Relaxed structures from a DFT study of CH3CH2CH3 adsorbed on Si-terminated NiSi2(111)

They can include metastable forms and reference structures, such as a clean host or a free molecule. Learned potentials proposed many of the starting structures, and made any amorphous part.

A slab (C3H8Ni36Si72), relaxed in rev-vdW-DF2 with the first 54 atoms held:
119
Lattice="11.5344 0 0 -5.7672 9.9891 0 0 0 27.5" pbc="T T F"
Si 0 2.22 6
Si 3.845 2.22 6
Si 7.69 2.22 6
Si -1.922 5.55 6
Si 1.922 5.55 6
Si 5.767 5.55 6
Si -3.845 8.879 6
Si 0 8.879 6
Si 3.845 8.879 6
Ni 1.922 1.11 6.785
Ni 5.767 1.11 6.785
Ni 9.612 1.11 6.785
Ni 0 4.44 6.785
Ni 3.845 4.44 6.785
Ni 7.69 4.44 6.785
Ni -1.922 7.769 6.785
Ni 1.922 7.769 6.785
Ni 5.767 7.769 6.785
Si 0 0 7.57
Si 3.845 0 7.57
Si 7.69 0 7.57
Si -1.922 3.33 7.57
Si 1.922 3.33 7.57
Si 5.767 3.33 7.57
Si -3.845 6.659 7.57
Si 0 6.659 7.57
Si 3.845 6.659 7.57
Si 1.922 1.11 9.139
Si 5.767 1.11 9.139
Si 9.612 1.11 9.139
Si 0 4.44 9.139
Si 3.845 4.44 9.139
Si 7.69 4.44 9.139
Si -1.922 7.769 9.139
Si 1.922 7.769 9.139
Si 5.767 7.769 9.139
Ni 0 0 9.924
Ni 3.845 0 9.924
Ni 7.69 0 9.924
Ni -1.922 3.33 9.924
Ni 1.922 3.33 9.924
Ni 5.767 3.33 9.924
Ni -3.845 6.659 9.924
Ni 0 6.659 9.924
Ni 3.845 6.659 9.924
Si 0 2.22 10.709
Si 3.845 2.22 10.709
Si 7.69 2.22 10.709
Si -1.922 5.55 10.709
Si 1.922 5.55 10.709
Si 5.767 5.55 10.709
Si -3.845 8.879 10.709
Si 0 8.879 10.709
Si 3.845 8.879 10.709
Si -1.888 3.31 12.271
Si 1.958 3.31 12.271
Si 5.801 3.31 12.271
Si -3.81 6.639 12.271
Si 0.035 6.639 12.271
Si 3.879 6.639 12.271
Si -5.732 9.969 12.271
Si -1.888 9.969 12.271
Si 1.956 9.969 12.271
Ni 0.038 2.199 13.062
Ni 3.882 2.199 13.065
Ni 7.726 2.199 13.062
Ni -1.885 5.528 13.065
Ni 1.96 5.528 13.066
Ni 5.804 5.528 13.065
Ni -3.807 8.857 13.064
Ni 0.037 8.858 13.065
Ni 3.882 8.857 13.062
Si 9.652 1.087 13.845
Si 1.962 1.087 13.851
Si 5.807 1.087 13.852
Si 0.04 4.417 13.852
Si 3.885 4.417 13.853
Si 7.729 4.417 13.852
Si -1.882 7.746 13.852
Si 1.962 7.746 13.852
Si 5.807 7.746 13.851
Si 0.058 2.189 15.441
Si 3.901 2.188 15.445
Si 7.745 2.188 15.441
Si -1.866 5.517 15.444
Si 1.979 5.517 15.446
Si 5.823 5.516 15.445
Si -3.787 8.846 15.442
Si 0.056 8.846 15.444
Si 3.901 8.845 15.441
Ni 9.669 1.077 16.146
Ni 1.98 1.077 16.157
Ni 5.823 1.078 16.159
Ni 0.057 4.407 16.16
Ni 3.901 4.407 16.161
Ni 7.745 4.407 16.159
Ni -1.865 7.736 16.16
Ni 1.979 7.736 16.16
Ni 5.824 7.736 16.157
Si -1.867 3.296 16.878
Si 1.978 3.296 16.887
Si 5.824 3.297 16.886
Si -3.789 6.627 16.885
Si 0.057 6.627 16.886
Si 3.901 6.628 16.887
Si -5.711 9.956 16.873
Si -1.866 9.957 16.885
Si 1.979 9.957 16.878
H -0.219 1.643 19.41
H 4.247 9.36 19.408
H 8.789 1.582 19.464
C 9.381 1.242 20.333
C -0.787 1.923 20.314
H -0.875 3.02 20.324
H 2.726 9.229 20.322
C 3.717 9.708 20.312
H -0.182 1.623 21.184
H 8.819 1.563 21.226
H 4.281 9.336 21.183

A slab (C3H8Ni36Si72), relaxed in rev-vdW-DF2 with the first 54 atoms held:
119
Lattice="11.5344 0 0 -5.7672 9.9891 0 0 0 27.5" pbc="T T F"
Si 0 2.22 6
Si 3.845 2.22 6
Si 7.69 2.22 6
Si -1.922 5.55 6
Si 1.922 5.55 6
Si 5.767 5.55 6
Si -3.845 8.879 6
Si 0 8.879 6
Si 3.845 8.879 6
Ni 1.922 1.11 6.785
Ni 5.767 1.11 6.785
Ni 9.612 1.11 6.785
Ni 0 4.44 6.785
Ni 3.845 4.44 6.785
Ni 7.69 4.44 6.785
Ni -1.922 7.769 6.785
Ni 1.922 7.769 6.785
Ni 5.767 7.769 6.785
Si 0 0 7.57
Si 3.845 0 7.57
Si 7.69 0 7.57
Si -1.922 3.33 7.57
Si 1.922 3.33 7.57
Si 5.767 3.33 7.57
Si -3.845 6.659 7.57
Si 0 6.659 7.57
Si 3.845 6.659 7.57
Si 1.922 1.11 9.139
Si 5.767 1.11 9.139
Si 9.612 1.11 9.139
Si 0 4.44 9.139
Si 3.845 4.44 9.139
Si 7.69 4.44 9.139
Si -1.922 7.769 9.139
Si 1.922 7.769 9.139
Si 5.767 7.769 9.139
Ni 0 0 9.924
Ni 3.845 0 9.924
Ni 7.69 0 9.924
Ni -1.922 3.33 9.924
Ni 1.922 3.33 9.924
Ni 5.767 3.33 9.924
Ni -3.845 6.659 9.924
Ni 0 6.659 9.924
Ni 3.845 6.659 9.924
Si 0 2.22 10.709
Si 3.845 2.22 10.709
Si 7.69 2.22 10.709
Si -1.922 5.55 10.709
Si 1.922 5.55 10.709
Si 5.767 5.55 10.709
Si -3.845 8.879 10.709
Si 0 8.879 10.709
Si 3.845 8.879 10.709
Si -1.888 3.31 12.271
Si 1.956 3.31 12.271
Si 5.801 3.31 12.272
Si -3.81 6.64 12.271
Si 0.034 6.64 12.271
Si 3.879 6.64 12.271
Si -5.733 9.969 12.272
Si -1.889 9.969 12.271
Si 1.957 9.969 12.271
Ni 0.037 2.199 13.065
Ni 3.881 2.198 13.063
Ni 7.727 2.199 13.063
Ni -1.885 5.528 13.065
Ni 1.958 5.529 13.064
Ni 5.804 5.529 13.063
Ni -3.808 8.858 13.065
Ni 0.037 8.857 13.064
Ni 3.882 8.858 13.066
Si 5.807 1.087 13.847
Si 3.884 4.417 13.848
Si 7.729 4.417 13.85
Si 1.961 1.087 13.852
Si 9.652 1.087 13.853
Si 0.039 4.417 13.852
Si -1.883 7.746 13.852
Si 1.961 7.746 13.853
Si 5.807 7.747 13.853
Si 0.055 2.188 15.445
Si 3.898 2.187 15.441
Si 7.747 2.187 15.441
Si -1.866 5.518 15.444
Si 1.977 5.518 15.443
Si 5.823 5.52 15.441
Si -3.789 8.847 15.445
Si 0.056 8.847 15.443
Si 3.9 8.847 15.447
Ni 1.978 1.078 16.159
Ni 5.823 1.078 16.151
Ni 9.668 1.078 16.16
Ni 0.055 4.408 16.159
Ni 3.9 4.408 16.151
Ni 7.747 4.409 16.156
Ni -1.867 7.737 16.159
Ni 1.978 7.737 16.161
Ni 5.823 7.737 16.16
Si -1.867 3.298 16.885
Si 1.978 3.299 16.884
Si 5.825 3.299 16.868
Si -3.789 6.627 16.885
Si 0.056 6.628 16.884
Si 3.9 6.625 16.886
Si -5.711 9.957 16.885
Si -1.865 9.957 16.884
Si 1.975 9.958 16.886
H 3.988 2.236 19.02
H 6.383 2.115 19.831
H 5.075 4.373 19.831
H 5.509 0.601 20.149
C 4.235 2.379 20.089
H 3.327 4.369 20.148
C 5.55 1.671 20.403
C 4.276 3.872 20.403
H 3.411 1.902 20.648
H 5.801 1.758 21.472
H 4.475 4.047 21.472

A slab (C3H8Ni36Si72), relaxed in rev-vdW-DF2 with the first 54 atoms held:
119
Lattice="11.5344 0 0 -5.7672 9.9891 0 0 0 27.5" pbc="T T F"
Si 0 2.22 6
Si 3.845 2.22 6
Si 7.69 2.22 6
Si -1.922 5.55 6
Si 1.922 5.55 6
Si 5.767 5.55 6
Si -3.845 8.879 6
Si 0 8.879 6
Si 3.845 8.879 6
Ni 1.922 1.11 6.785
Ni 5.767 1.11 6.785
Ni 9.612 1.11 6.785
Ni 0 4.44 6.785
Ni 3.845 4.44 6.785
Ni 7.69 4.44 6.785
Ni -1.922 7.769 6.785
Ni 1.922 7.769 6.785
Ni 5.767 7.769 6.785
Si 0 0 7.57
Si 3.845 0 7.57
Si 7.69 0 7.57
Si -1.922 3.33 7.57
Si 1.922 3.33 7.57
Si 5.767 3.33 7.57
Si -3.845 6.659 7.57
Si 0 6.659 7.57
Si 3.845 6.659 7.57
Si 1.922 1.11 9.139
Si 5.767 1.11 9.139
Si 9.612 1.11 9.139
Si 0 4.44 9.139
Si 3.845 4.44 9.139
Si 7.69 4.44 9.139
Si -1.922 7.769 9.139
Si 1.922 7.769 9.139
Si 5.767 7.769 9.139
Ni 0 0 9.924
Ni 3.845 0 9.924
Ni 7.69 0 9.924
Ni -1.922 3.33 9.924
Ni 1.922 3.33 9.924
Ni 5.767 3.33 9.924
Ni -3.845 6.659 9.924
Ni 0 6.659 9.924
Ni 3.845 6.659 9.924
Si 0 2.22 10.709
Si 3.845 2.22 10.709
Si 7.69 2.22 10.709
Si -1.922 5.55 10.709
Si 1.922 5.55 10.709
Si 5.767 5.55 10.709
Si -3.845 8.879 10.709
Si 0 8.879 10.709
Si 3.845 8.879 10.709
Si -1.888 3.31 12.271
Si 1.956 3.31 12.271
Si 5.801 3.31 12.271
Si -3.811 6.641 12.271
Si 0.035 6.64 12.271
Si 3.878 6.64 12.271
Si -5.733 9.97 12.271
Si -1.888 9.97 12.271
Si 1.957 9.969 12.271
Ni 0.037 2.199 13.065
Ni 3.881 2.199 13.065
Ni 7.727 2.198 13.063
Ni -1.884 5.529 13.062
Ni 1.959 5.529 13.066
Ni 5.803 5.529 13.062
Ni -3.808 8.859 13.065
Ni 0.037 8.858 13.066
Ni 3.881 8.858 13.066
Si 7.729 4.418 13.844
Si 1.962 1.088 13.852
Si 5.807 1.088 13.852
Si 9.651 1.087 13.852
Si 0.039 4.418 13.852
Si 3.884 4.418 13.851
Si -1.883 7.747 13.851
Si 1.962 7.747 13.853
Si 5.806 7.747 13.851
Si 0.056 2.188 15.444
Si 3.9 2.188 15.444
Si 7.745 2.187 15.441
Si -1.865 5.519 15.44
Si 1.978 5.519 15.445
Si 5.821 5.519 15.441
Si -3.789 8.849 15.443
Si 0.056 8.848 15.445
Si 3.9 8.848 15.445
Ni 7.745 4.409 16.146
Ni 1.978 1.079 16.16
Ni 5.823 1.078 16.159
Ni 9.668 1.079 16.159
Ni 0.056 4.409 16.159
Ni 3.9 4.409 16.159
Ni -1.866 7.738 16.159
Ni 1.978 7.738 16.161
Ni 5.823 7.738 16.159
Si -1.868 3.299 16.877
Si 1.978 3.299 16.885
Si 5.824 3.299 16.877
Si -3.789 6.628 16.875
Si 0.055 6.628 16.886
Si 3.901 6.628 16.887
Si -5.712 9.958 16.886
Si -1.867 9.958 16.885
Si 1.978 9.959 16.887
H -2.828 5.026 19.426
H 6.177 5.07 19.432
H 7.488 2.81 19.459
H 9.033 2.709 20.335
C 8.04 3.183 20.339
C 8.136 4.707 20.318
C 6.766 5.38 20.313
H 6.848 6.477 20.29
H 7.502 2.832 21.234
H -2.816 5.055 21.188
H 6.185 5.103 21.207

A slab (C3H8Ni36Si72), relaxed in rev-vdW-DF2 with the first 54 atoms held:
119
Lattice="11.5344 0 0 -5.7672 9.9891 0 0 0 27.5" pbc="T T F"
Si 0 2.22 6
Si 3.845 2.22 6
Si 7.69 2.22 6
Si -1.922 5.55 6
Si 1.922 5.55 6
Si 5.767 5.55 6
Si -3.845 8.879 6
Si 0 8.879 6
Si 3.845 8.879 6
Ni 1.922 1.11 6.785
Ni 5.767 1.11 6.785
Ni 9.612 1.11 6.785
Ni 0 4.44 6.785
Ni 3.845 4.44 6.785
Ni 7.69 4.44 6.785
Ni -1.922 7.769 6.785
Ni 1.922 7.769 6.785
Ni 5.767 7.769 6.785
Si 0 0 7.57
Si 3.845 0 7.57
Si 7.69 0 7.57
Si -1.922 3.33 7.57
Si 1.922 3.33 7.57
Si 5.767 3.33 7.57
Si -3.845 6.659 7.57
Si 0 6.659 7.57
Si 3.845 6.659 7.57
Si 1.922 1.11 9.139
Si 5.767 1.11 9.139
Si 9.612 1.11 9.139
Si 0 4.44 9.139
Si 3.845 4.44 9.139
Si 7.69 4.44 9.139
Si -1.922 7.769 9.139
Si 1.922 7.769 9.139
Si 5.767 7.769 9.139
Ni 0 0 9.924
Ni 3.845 0 9.924
Ni 7.69 0 9.924
Ni -1.922 3.33 9.924
Ni 1.922 3.33 9.924
Ni 5.767 3.33 9.924
Ni -3.845 6.659 9.924
Ni 0 6.659 9.924
Ni 3.845 6.659 9.924
Si 0 2.22 10.709
Si 3.845 2.22 10.709
Si 7.69 2.22 10.709
Si -1.922 5.55 10.709
Si 1.922 5.55 10.709
Si 5.767 5.55 10.709
Si -3.845 8.879 10.709
Si 0 8.879 10.709
Si 3.845 8.879 10.709
Si -1.889 3.31 12.271
Si 1.957 3.31 12.271
Si 5.801 3.311 12.272
Si -3.812 6.64 12.271
Si 0.034 6.64 12.271
Si 3.88 6.64 12.271
Si -5.733 9.969 12.271
Si -1.889 9.97 12.271
Si 1.957 9.97 12.271
Ni 0.037 2.197 13.062
Ni 3.882 2.199 13.065
Ni 7.726 2.199 13.065
Ni -1.887 5.529 13.062
Ni 1.96 5.529 13.062
Ni 5.804 5.529 13.066
Ni -3.808 8.858 13.065
Ni 0.037 8.859 13.064
Ni 3.882 8.858 13.065
Si 0.039 4.417 13.845
Si 1.961 1.087 13.852
Si 5.806 1.088 13.852
Si 9.651 1.087 13.852
Si 3.884 4.418 13.852
Si 7.729 4.418 13.852
Si -1.883 7.747 13.851
Si 1.962 7.747 13.851
Si 5.806 7.747 13.853
Si 0.055 2.187 15.44
Si 3.9 2.188 15.444
Si 7.744 2.188 15.444
Si -1.869 5.519 15.441
Si 1.98 5.519 15.441
Si 5.822 5.519 15.446
Si -3.79 8.847 15.445
Si 0.055 8.849 15.443
Si 3.9 8.848 15.445
Ni 0.055 4.408 16.146
Ni 1.977 1.078 16.159
Ni 5.823 1.079 16.16
Ni 9.668 1.078 16.159
Ni 3.9 4.409 16.159
Ni 7.745 4.409 16.159
Ni -1.868 7.738 16.158
Ni 1.978 7.738 16.158
Ni 5.822 7.738 16.161
Si -1.866 3.299 16.878
Si 1.976 3.299 16.878
Si 5.822 3.299 16.886
Si -3.789 6.628 16.888
Si 0.055 6.628 16.874
Si 3.899 6.628 16.887
Si -5.712 9.959 16.886
Si -1.867 9.957 16.885
Si 1.978 9.957 16.885
H -1.269 5.55 19.413
H 1.35 5.535 19.427
H 0.028 3.38 19.46
C 0.028 4.057 20.334
H -2.15 4.293 20.313
H 2.207 4.269 20.336
C -1.238 4.91 20.313
C 1.303 4.896 20.326
H 0.019 3.403 21.222
H -1.281 5.578 21.188
H 1.344 5.563 21.202
